Relaxed structures: MgTiO3

In MgTiO3, one Ti atom in 8 was replaced by Mn, Sn or Te. All runs used one cell of 40 atoms, in which the atoms and the lattice relaxed.

MgTiO3 (R3c), relaxed in HISS:
{"group": "R3c", "cell": {"a": 5.043, "c": 13.616}, "sites": [["Mg", "6a", 0, 0, 0.4997], ["O", "18b", 0.0454, 0.3459, 0.2749], ["Ti", "6a", 0, 0, 0.214]]}

Mn substituting for Ti in MgTiO3 (R3c), 1 in 8, spin-polarized, relaxed in HSE06:
{"group": "R3", "cell": {"a": 10.095, "c": 13.627}, "sites": [["Mg", "3a", 0, 0, 0.5001], ["Mg", "3a", 0, 0, 0.9998], ["Mg", "9b", 0.003, 0.5016, 0.4992], ["Mg", "9b", 0.1675, 0.3359, 0.3348], ["Mn", "3a", 0, 0, 0.793], ["O", "9b", 0.0213, 0.1731, 0.225], ["O", "9b", 0.0224, 0.8532, 0.7265], ["O", "9b", 0.0227, 0.6735, 0.2263], ["O", "9b", 0.0231, 0.3511, 0.7238], ["O", "9b", 0.1503, 0.4775, 0.2246], ["O", "9b", 0.1506, 0.6742, 0.7251], ["O", "9b", 0.1589, 0.0179, 0.8891], ["O", "9b", 0.1603, 0.1455, 0.3924], ["Ti", "3a", 0, 0, 0.285], ["Ti", "9b", 0.0002, 0.5004, 0.7855], ["Ti", "9b", 0.0022, 0.5015, 0.2859]]}

Mn substituting for Ti in MgTiO3 (R3c), 1 in 8, spin-polarized, relaxed in PBEsol:
{"group": "R3", "cell": {"a": 10.113, "c": 13.621}, "sites": [["Mg", "3a", 0, 0, 0.5005], ["Mg", "3a", 0, 0, 0.9998], ["Mg", "9b", 0.0032, 0.5015, 0.4996], ["Mg", "9b", 0.1674, 0.3358, 0.3351], ["Mn", "3a", 0, 0, 0.7928], ["O", "9b", 0.0214, 0.1734, 0.225], ["O", "9b", 0.0226, 0.8536, 0.7262], ["O", "9b", 0.0226, 0.6739, 0.2261], ["O", "9b", 0.0233, 0.3511, 0.7237], ["O", "9b", 0.1507, 0.4772, 0.2245], ["O", "9b", 0.1507, 0.6746, 0.725], ["O", "9b", 0.159, 0.0185, 0.8887], ["O", "9b", 0.1599, 0.1453, 0.3923], ["Ti", "3a", 0, 0, 0.2852], ["Ti", "9b", 0.0002, 0.5006, 0.7858], ["Ti", "9b", 0.0022, 0.5015, 0.2862]]}

Mn substituting for Ti in MgTiO3 (R3c), 1 in 8, spin-polarized, relaxed in r2SCAN:
{"group": "R3", "cell": {"a": 10.112, "c": 13.67}, "sites": [["Mg", "3a", 0, 0, 0.4995], ["Mg", "3a", 0, 0, 0.9992], ["Mg", "9b", 0.003, 0.5015, 0.4987], ["Mg", "9b", 0.1674, 0.3358, 0.3342], ["Mn", "3a", 0, 0, 0.7928], ["O", "9b", 0.0205, 0.1735, 0.2253], ["O", "9b", 0.0216, 0.8522, 0.7267], ["O", "9b", 0.0218, 0.6739, 0.2265], ["O", "9b", 0.0222, 0.3499, 0.7241], ["O", "9b", 0.1517, 0.4783, 0.2248], ["O", "9b", 0.1518, 0.6746, 0.7253], ["O", "9b", 0.1587, 0.0169, 0.8894], ["O", "9b", 0.1599, 0.1463, 0.3926], ["Ti", "3a", 0, 0, 0.2849], ["Ti", "9b", 0.0002, 0.5005, 0.7854], ["Ti", "9b", 0.0023, 0.5016, 0.2858]]}

Mn substituting for Ti in MgTiO3 (R3c), 1 in 8, spin-polarized, relaxed in r2SCAN+rVV10:
{"group": "R3", "cell": {"a": 10.093, "c": 13.623}, "sites": [["Mg", "3a", 0, 0, 0.4997], ["Mg", "3a", 0, 0, 0.9993], ["Mg", "9b", 0.003, 0.5015, 0.4989], ["Mg", "9b", 0.1674, 0.3358, 0.3343], ["Mn", "3a", 0, 0, 0.7929], ["O", "9b", 0.0204, 0.1737, 0.2252], ["O", "9b", 0.0216, 0.852, 0.7265], ["O", "9b", 0.0216, 0.6742, 0.2264], ["O", "9b", 0.0222, 0.3497, 0.724], ["O", "9b", 0.152, 0.4783, 0.2247], ["O", "9b", 0.1521, 0.6748, 0.7252], ["O", "9b", 0.1585, 0.0168, 0.8892], ["O", "9b", 0.1597, 0.1463, 0.3925], ["Ti", "3a", 0, 0, 0.2851], ["Ti", "9b", 0.0002, 0.5005, 0.7856], ["Ti", "9b", 0.0024, 0.5016, 0.2861]]}

Mn substituting for Ti in MgTiO3 (R3c), 1 in 8, spin-polarized, relaxed in HISS:
{"group": "R3", "cell": {"a": 10.06, "c": 13.546}, "sites": [["Mg", "3a", 0, 0, 0.0002], ["Mg", "3a", 0, 0, 0.5006], ["Mg", "9b", 0.0031, 0.5017, 0.4998], ["Mg", "9b", 0.1675, 0.3359, 0.3353], ["Mn", "3a", 0, 0, 0.7932], ["O", "9b", 0.0218, 0.1731, 0.2247], ["O", "9b", 0.023, 0.854, 0.7261], ["O", "9b", 0.0233, 0.6737, 0.2259], ["O", "9b", 0.0237, 0.3515, 0.7235], ["O", "9b", 0.1497, 0.4769, 0.2242], ["O", "9b", 0.1501, 0.6743, 0.7247], ["O", "9b", 0.1587, 0.0185, 0.8887], ["O", "9b", 0.1602, 0.1449, 0.3921], ["Ti", "3a", 0, 0, 0.2857], ["Ti", "9b", 0.0003, 0.5004, 0.7862], ["Ti", "9b", 0.0021, 0.5014, 0.2865]]}

Sn substituting for Ti in MgTiO3 (R3c), 1 in 8, relaxed in HSE06:
{"group": "R3", "cell": {"a": 10.164, "c": 13.749}, "sites": [["Mg", "3a", 0, 0, 0.0028], ["Mg", "3a", 0, 0, 0.4984], ["Mg", "9b", 0.0026, 0.5013, 0.9991], ["Mg", "9b", 0.1682, 0.8306, 0.8327], ["O", "9b", 0.0214, 0.3485, 0.726], ["O", "9b", 0.0222, 0.6727, 0.2244], ["O", "9b", 0.0231, 0.8384, 0.7235], ["O", "9b", 0.0232, 0.1728, 0.2255], ["O", "9b", 0.1513, 0.6704, 0.7258], ["O", "9b", 0.1515, 0.4791, 0.2258], ["O", "9b", 0.1605, 0.143, 0.3915], ["O", "9b", 0.1614, 0.013, 0.8938], ["Sn", "3a", 0, 0, 0.7913], ["Ti", "3a", 0, 0, 0.2852], ["Ti", "9b", 0.0002, 0.4995, 0.7843], ["Ti", "9b", 0.0051, 0.5048, 0.286]]}

Sn substituting for Ti in MgTiO3 (R3c), 1 in 8, relaxed in PBEsol:
{"group": "R3", "cell": {"a": 10.186, "c": 13.75}, "sites": [["Mg", "3a", 0, 0, 0.0031], ["Mg", "3a", 0, 0, 0.4986], ["Mg", "9b", 0.0028, 0.5013, 0.9993], ["Mg", "9b", 0.1682, 0.8303, 0.8329], ["O", "9b", 0.0216, 0.3483, 0.7258], ["O", "9b", 0.0226, 0.673, 0.2242], ["O", "9b", 0.0228, 0.8372, 0.7238], ["O", "9b", 0.0236, 0.1732, 0.2252], ["O", "9b", 0.1512, 0.6707, 0.7256], ["O", "9b", 0.1516, 0.4788, 0.2256], ["O", "9b", 0.1601, 0.1427, 0.3912], ["O", "9b", 0.1613, 0.0122, 0.8942], ["Sn", "3a", 0, 0, 0.791], ["Ti", "3a", 0, 0, 0.2853], ["Ti", "9b", 0.0001, 0.4995, 0.7844], ["Ti", "9b", 0.005, 0.5047, 0.286]]}

Sn substituting for Ti in MgTiO3 (R3c), 1 in 8, relaxed in r2SCAN:
{"group": "R3", "cell": {"a": 10.182, "c": 13.785}, "sites": [["Mg", "3a", 0, 0, 0.0024], ["Mg", "3a", 0, 0, 0.498], ["Mg", "9b", 0.0025, 0.5012, 0.9986], ["Mg", "9b", 0.1682, 0.8306, 0.8322], ["O", "9b", 0.0206, 0.3474, 0.7261], ["O", "9b", 0.0215, 0.6732, 0.2247], ["O", "9b", 0.0223, 0.8374, 0.7238], ["O", "9b", 0.0224, 0.1732, 0.2257], ["O", "9b", 0.1524, 0.6709, 0.726], ["O", "9b", 0.1526, 0.4797, 0.2259], ["O", "9b", 0.1601, 0.1439, 0.3917], ["O", "9b", 0.161, 0.012, 0.8939], ["Sn", "3a", 0, 0, 0.7912], ["Ti", "3a", 0, 0, 0.2851], ["Ti", "9b", 0.0001, 0.4995, 0.7842], ["Ti", "9b", 0.005, 0.5048, 0.2859]]}

Sn substituting for Ti in MgTiO3 (R3c), 1 in 8, relaxed in r2SCAN+rVV10:
{"group": "R3", "cell": {"a": 10.162, "c": 13.738}, "sites": [["Mg", "3a", 0, 0, 0.0024], ["Mg", "3a", 0, 0, 0.4982], ["Mg", "9b", 0.0025, 0.5012, 0.9987], ["Mg", "9b", 0.1682, 0.8306, 0.8324], ["O", "9b", 0.0206, 0.3471, 0.726], ["O", "9b", 0.0214, 0.6734, 0.2245], ["O", "9b", 0.022, 0.837, 0.7238], ["O", "9b", 0.0224, 0.1734, 0.2255], ["O", "9b", 0.1526, 0.6712, 0.7258], ["O", "9b", 0.1529, 0.4798, 0.2258], ["O", "9b", 0.1598, 0.1439, 0.3916], ["O", "9b", 0.1608, 0.0116, 0.8939], ["Sn", "3a", 0, 0, 0.791], ["Ti", "3a", 0, 0, 0.2853], ["Ti", "9b", 0.0001, 0.4995, 0.7844], ["Ti", "9b", 0.0048, 0.5046, 0.2861]]}

Sn substituting for Ti in MgTiO3 (R3c), 1 in 8, relaxed in HISS:
{"group": "R3", "cell": {"a": 10.127, "c": 13.666}, "sites": [["Mg", "3a", 0, 0, 0.0032], ["Mg", "3a", 0, 0, 0.4991], ["Mg", "9b", 0.0025, 0.5013, 0.9995], ["Mg", "9b", 0.1681, 0.8307, 0.8332], ["O", "9b", 0.022, 0.349, 0.7257], ["O", "9b", 0.0227, 0.6727, 0.224], ["O", "9b", 0.0234, 0.8396, 0.7231], ["O", "9b", 0.0238, 0.1729, 0.2251], ["O", "9b", 0.1507, 0.6706, 0.7254], ["O", "9b", 0.1509, 0.4784, 0.2254], ["O", "9b", 0.1604, 0.1425, 0.3911], ["O", "9b", 0.1612, 0.0135, 0.8934], ["Sn", "3a", 0, 0, 0.7915], ["Ti", "3a", 0, 0, 0.2859], ["Ti", "9b", 0.0001, 0.4996, 0.7851], ["Ti", "9b", 0.0045, 0.5043, 0.2867]]}

Te substituting for Ti in MgTiO3 (R3c), 1 in 8, relaxed in HSE06:
{"group": "R3", "cell": {"a": 10.18, "c": 13.967}, "sites": [["Mg", "3a", 0, 0, 0.0016], ["Mg", "3a", 0, 0, 0.4971], ["Mg", "9b", 0.0057, 0.5033, 0.9955], ["Mg", "9b", 0.1703, 0.8283, 0.8336], ["O", "9b", 0.0182, 0.3436, 0.7299], ["O", "9b", 0.0191, 0.8398, 0.7199], ["O", "9b", 0.0204, 0.6695, 0.2229], ["O", "9b", 0.0252, 0.1723, 0.2254], ["O", "9b", 0.1499, 0.6708, 0.7271], ["O", "9b", 0.1543, 0.4791, 0.2259], ["O", "9b", 0.1608, 0.1425, 0.3904], ["O", "9b", 0.1692, 0.4968, 0.5701], ["Te", "3a", 0, 0, 0.7828], ["Ti", "3a", 0, 0, 0.2851], ["Ti", "9b", 0.0036, 0.5003, 0.2843], ["Ti", "9b", 0.1664, 0.3343, 0.1171]]}

Te substituting for Ti in MgTiO3 (R3c), 1 in 8, relaxed in PBEsol:
{"group": "R3", "cell": {"a": 10.209, "c": 13.892}, "sites": [["Mg", "3a", 0, 0, 0.003], ["Mg", "3a", 0, 0, 0.4973], ["Mg", "9b", 0.0056, 0.5028, 0.9968], ["Mg", "9b", 0.1697, 0.8283, 0.8331], ["O", "9b", 0.0193, 0.345, 0.7285], ["O", "9b", 0.0211, 0.8342, 0.7222], ["O", "9b", 0.0218, 0.6713, 0.2228], ["O", "9b", 0.0248, 0.1728, 0.2251], ["O", "9b", 0.1508, 0.67, 0.7263], ["O", "9b", 0.1539, 0.4796, 0.2262], ["O", "9b", 0.1603, 0.142, 0.3904], ["O", "9b", 0.1661, 0.0074, 0.9005], ["Te", "3a", 0, 0, 0.7864], ["Ti", "3a", 0, 0, 0.2851], ["Ti", "9b", 0.0047, 0.5028, 0.2847], ["Ti", "9b", 0.1661, 0.3338, 0.1171]]}

Te substituting for Ti in MgTiO3 (R3c), 1 in 8, relaxed in r2SCAN:
{"group": "R3", "cell": {"a": 10.2, "c": 13.981}, "sites": [["Mg", "3a", 0, 0, 0.0013], ["Mg", "3a", 0, 0, 0.4966], ["Mg", "9b", 0.0056, 0.5031, 0.9954], ["Mg", "9b", 0.1699, 0.8286, 0.8328], ["O", "9b", 0.0177, 0.3428, 0.7296], ["O", "9b", 0.019, 0.8373, 0.721], ["O", "9b", 0.0201, 0.6705, 0.2232], ["O", "9b", 0.0241, 0.1727, 0.2255], ["O", "9b", 0.1513, 0.671, 0.7271], ["O", "9b", 0.1553, 0.4801, 0.2262], ["O", "9b", 0.1603, 0.1433, 0.3907], ["O", "9b", 0.1684, 0.0053, 0.9028], ["Te", "3a", 0, 0, 0.7834], ["Ti", "3a", 0, 0, 0.2849], ["Ti", "9b", 0.0039, 0.501, 0.2843], ["Ti", "9b", 0.1664, 0.3342, 0.117]]}

Te substituting for Ti in MgTiO3 (R3c), 1 in 8, relaxed in r2SCAN+rVV10:
{"group": "R3", "cell": {"a": 10.179, "c": 13.925}, "sites": [["Mg", "3a", 0, 0, 0.0015], ["Mg", "3a", 0, 0, 0.4968], ["Mg", "9b", 0.0056, 0.503, 0.9956], ["Mg", "9b", 0.1698, 0.8285, 0.8329], ["O", "9b", 0.0176, 0.3425, 0.7294], ["O", "9b", 0.019, 0.8365, 0.7212], ["O", "9b", 0.0203, 0.6709, 0.223], ["O", "9b", 0.024, 0.1729, 0.2253], ["O", "9b", 0.1516, 0.6712, 0.7268], ["O", "9b", 0.1555, 0.4802, 0.2262], ["O", "9b", 0.1601, 0.1433, 0.3905], ["O", "9b", 0.1677, 0.0049, 0.9026], ["Te", "3a", 0, 0, 0.7839], ["Ti", "3a", 0, 0, 0.285], ["Ti", "9b", 0.0037, 0.501, 0.2845], ["Ti", "9b", 0.1663, 0.3341, 0.1172]]}

Te substituting for Ti in MgTiO3 (R3c), 1 in 8, relaxed in HISS:
{"group": "R3", "cell": {"a": 10.143, "c": 13.91}, "sites": [["Mg", "3a", 0, 0, 0.0015], ["Mg", "3a", 0, 0, 0.4977], ["Mg", "9b", 0.0058, 0.5035, 0.9955], ["Mg", "9b", 0.1705, 0.8281, 0.8343], ["O", "9b", 0.0184, 0.3432, 0.7301], ["O", "9b", 0.0185, 0.8423, 0.7187], ["O", "9b", 0.0206, 0.669, 0.2224], ["O", "9b", 0.0262, 0.1723, 0.225], ["O", "9b", 0.149, 0.6715, 0.7268], ["O", "9b", 0.154, 0.4782, 0.2254], ["O", "9b", 0.1608, 0.142, 0.3899], ["O", "9b", 0.1674, 0.4956, 0.5712], ["Te", "3a", 0, 0, 0.7814], ["Ti", "3a", 0, 0, 0.2858], ["Ti", "9b", 0.0025, 0.4989, 0.2849], ["Ti", "9b", 0.1666, 0.3346, 0.1179]]}
